Relaxed structures from a DFT study of an O vacancy in a stack of amorphous HfO2 between W(110) electrodes

They can include metastable forms and reference structures, such as a clean host or a free molecule. Learned potentials proposed many of the starting structures, and made any amorphous part.

A periodic cell (Hf52O103W80, net moment 1 μB), relaxed in HSE06:
235
Lattice="10.3903 0 0 -0.9665 10.9352 0 0.1414 0.2053 28.308" pbc="T T T"
W 7.893 0.447 0.139
W 2.567 1.839 0.129
W -0.112 2.637 0.125
W 4.911 3.9 0.102
W 7.391 5.862 0.13
W 1.799 10.096 0.114
W 5.173 1.168 0.189
W 4.443 9.413 0.16
W 6.118 4.923 2.244
W 3.469 5.641 2.229
W 0.807 6.318 2.165
W 8.563 6.989 2.238
W 5.883 7.66 2.219
W 0.541 9.048 2.186
W 8.304 9.697 2.24
W 3.955 0.164 2.331
W 1.291 0.841 2.283
W 9.017 1.508 2.28
W 6.396 2.214 2.289
W 3.726 2.911 2.294
W 1.046 3.58 2.264
W 8.791 4.247 2.287
W 3.201 8.338 2.26
W 5.649 10.389 2.299
W 7.83 0.498 4.507
W 5.161 1.178 4.523
W 2.492 1.871 4.515
W -0.143 2.533 4.515
W 7.577 3.232 4.509
W 4.926 3.907 4.506
W 2.253 4.609 4.471
W -0.39 5.27 4.483
W 7.332 5.964 4.459
W 4.681 6.633 4.475
W 2.002 7.34 4.479
W -0.643 8.012 4.463
W 7.093 8.693 4.462
W 4.43 9.371 4.486
W 1.752 10.07 4.509
W -0.878 10.743 4.502
W 3.914 0.168 6.74
W 3.709 2.882 6.747
W 1.081 3.549 6.737
W 8.799 4.246 6.687
W 3.46 5.624 6.727
W 0.815 6.33 6.696
W 8.521 6.983 6.657
W 5.869 7.643 6.677
W 3.179 8.353 6.718
W 0.564 9.042 6.75
W 8.289 9.731 6.724
W 5.642 10.396 6.68
W 1.288 0.84 6.799
W 9.015 1.526 6.77
W 6.393 2.192 6.793
W 6.15 4.904 6.774
W 2.264 4.69 8.841
W 9.958 5.266 8.829
W 9.588 7.883 8.844
W 7.057 8.715 8.85
W 4.503 9.404 8.802
W 5.157 1.129 8.889
W 7.318 5.869 8.864
W 4.619 6.711 8.868
W -0.85 10.761 8.931
W -0.08 2.647 8.985
W 4.794 3.857 8.969
W 2.032 7.362 9.017
W 1.771 10.084 9.026
W 7.813 0.437 9.067
W 7.72 3.18 9.143
W 2.545 1.785 9.171
O 5.676 5.448 10.17
O 4.343 2.202 10.484
O 8.201 8.358 10.589
O 1.778 8.735 10.707
O 1.083 2.3 10.824
O 7.966 0.448 11.123
O 7.563 3.007 11.118
Hf -0.25 8.774 11.342
O -0.777 10.815 11.286
Hf 3.765 9.117 11.516
Hf 9.38 1.873 11.553
Hf 0.444 5.221 11.554
Hf 6.049 1.675 11.704
Hf 6.9 9.385 11.922
Hf 5.452 5.82 12.147
O 5.513 7.903 12.127
Hf 1.904 0.874 12.202
O 2.305 5.268 12.242
O 5.068 10.496 12.282
O -0.014 6.985 12.376
O 2.552 10.559 12.481
O 5.433 3.706 12.592
O 9.734 3.767 12.561
O 7.277 5.661 12.551
O 3.012 7.99 13.114
O 8.773 8.773 13.057
O 7.529 1.892 13.315
O 0.052 1.418 13.402
O 2.411 2.461 13.398
Hf 7.655 3.947 13.576
O 5.053 1.478 13.745
O 0.51 10.213 13.664
O 7.057 10.273 13.764
Hf 2.405 6.181 14.003
O 4.508 5.676 14.054
O 0.445 5.351 14.202
Hf 4.176 3.201 14.272
Hf 9.554 7.156 14.316
Hf 2.302 9.47 14.254
Hf 0.635 3.338 14.41
Hf 8.993 10.502 14.37
Hf 6.576 0.503 14.614
O 1.142 7.72 14.788
O 8.235 5.732 14.858
O 9.036 3.322 15.061
O 6.184 3.794 15.1
O 2.507 4.357 15.126
O 4.182 9.982 15.155
O 9.043 8.822 15.592
O 8.611 0.225 15.92
Hf 5.364 6.122 15.909
O 3.386 7.201 15.906
O 6.056 8.037 15.916
O 3.521 2.119 16.066
O 0.831 0.737 16.156
O 1.841 9.565 16.327
O 6.397 1.398 16.526
Hf 9.079 4.831 16.545
O -0.326 6.57 16.508
O 0.496 3.596 16.588
O 4.502 4.504 16.807
Hf 1.354 7.552 16.916
Hf 4.221 8.849 16.88
Hf 7.546 9.111 16.927
Hf 2.68 0.655 17.134
O 6.98 5.313 17.052
Hf 9.667 1.392 17.214
Hf 6.187 3.339 17.157
Hf 2.539 4.006 17.271
O 8.34 3.01 17.61
O 5.8 9.723 17.819
O 2.001 5.897 17.878
O 3.44 10.622 17.866
O 5.02 6.895 18
O 2.098 2.3 18.231
O 8.37 10.518 18.248
O 7.866 7.712 18.277
Hf 6.125 0.599 18.468
O 2.77 8.248 18.519
O 5.155 2.36 18.641
O 8.981 5.354 18.764
Hf 6.676 6.12 18.996
O 3.512 4.414 19.208
O 1.229 11 19.151
O 9.962 1.699 19.307
O 6.71 4.124 19.423
Hf 3.368 6.432 19.545
Hf 9.406 7.296 19.609
Hf 8.903 3.527 19.695
O 7.525 1.096 19.829
Hf 2.723 9.828 19.825
O 0.64 3.802 19.949
Hf 1.595 1.911 20.168
O 4.322 10.94 20.244
Hf 8.233 10.844 20.293
Hf 4.855 3.536 20.416
O 5.197 6.077 20.474
O 9.297 9.069 20.546
O 7.619 6.909 20.725
O 3.461 2.053 20.995
O 3.959 8.343 21.01
O 2.347 5.983 21.145
O -0.201 6.495 21.185
O 6.64 9.685 21.29
O 0.596 0.414 21.362
O 9.034 4.286 21.476
O 1.685 9.52 21.526
O 6.221 2.603 21.741
Hf 0.888 4.826 21.705
Hf 5.809 7.79 21.743
Hf 6.562 0.64 21.752
O 8.611 1.144 22.093
O 1.335 2.793 22.236
O 4.258 4.043 22.388
Hf -0.191 9.34 22.394
Hf 8.562 5.911 22.685
O 4.739 0.216 22.76
O 6.512 6.151 22.932
Hf 3.144 9.258 23.029
Hf 10.322 1.464 23.07
Hf 3.515 2.175 23.162
O 9.284 7.772 23.215
Hf 6.011 4.091 23.451
O 4.983 8.489 23.462
O 0.054 5.319 23.591
O 7.972 4.099 23.735
O 9.183 10.491 23.742
O 1.168 8.797 23.872
O 2.085 0.975 24.109
O 5.319 2.308 24.304
O 10.181 2.567 24.721
O 2.854 3.491 24.727
Hf 0.25 7.09 24.826
O 2.144 6.483 24.871
O 6.366 10.88 24.897
O 3.155 9.673 24.984
O 8.653 6.15 25.075
O 5.485 4.889 25.194
Hf 9.147 4.161 25.475
Hf 3.506 5.348 25.68
Hf 5.021 9.211 25.702
Hf 1.154 10.161 25.651
Hf 8.221 10.159 25.703
Hf 6.45 1.512 25.842
O 7.03 8.49 25.778
Hf 1.564 2.348 25.859
Hf 6.738 6.461 25.897
O -0.485 8.818 25.881
O 4.741 7.138 26.015
O 7.637 3.094 26.145
O 0.457 0.399 26.166
O 2.874 0.865 26.704
O 0.524 4.177 26.711
O 4.452 10.984 26.78
O 0.485 6.905 27.017
W 7.743 3.369 28.238
W -0.531 8.326 28.163
W 2.473 4.67 28.275
W -0.269 5.469 28.29
W 4.744 6.927 28.252
W 2.155 7.525 28.279
W 7.207 8.848 28.292
W -0.773 11.079 28.272
